Relaxed surfaces of Ge5SbTe7 (Cm)

Miller indices refer to the conventional cell with roughly a = 14.3 Å, b = 4.2 Å, c = 25.3 Å, beta = 92.2°. A slab's termination, or an adsorbate's site, needn't be the most stable one. Unless it was free, the lattice is the bulk crystal's, which may come from another functional.

A (001) slab (10 Ge, 2 Sb and 14 Te atoms), relaxed in r2SCAN+rVV10 with the first 16 atoms held:
26
Lattice="4.1256 0 0 -2.0628 6.993 0 0 0 37.6576" pbc="T T F"
Ge 2.063 1.054 11.602
Te 2.063 6.295 12.53
Ge 0 4.304 13.716
Te 2.063 2.473 14.364
Ge 0 0.381 15.408
Te 0 5.589 16.191
Ge 2.063 3.387 17.194
Te 0 1.638 17.906
Te 2.063 4.507 19.91
Sb 0 6.609 19.859
Te 0 1.124 21.638
Ge 2.063 3.124 22.664
Te 0 4.826 23.529
Ge 2.063 6.983 24.184
Te 2.063 1.671 25.147
Ge 0 3.729 26.243
Te 2.063 4.101 7.126
Sb 0 2.267 7.996
Te 0 6.908 8.996
Ge 2.063 5.16 9.852
Te 0 3.129 10.725
Te 2.063 5.484 27.021
Ge 2.063 0.68 28.116
Te 0 2.304 28.907
Ge 2.063 4.628 29.624
Te 0 6.252 30.494
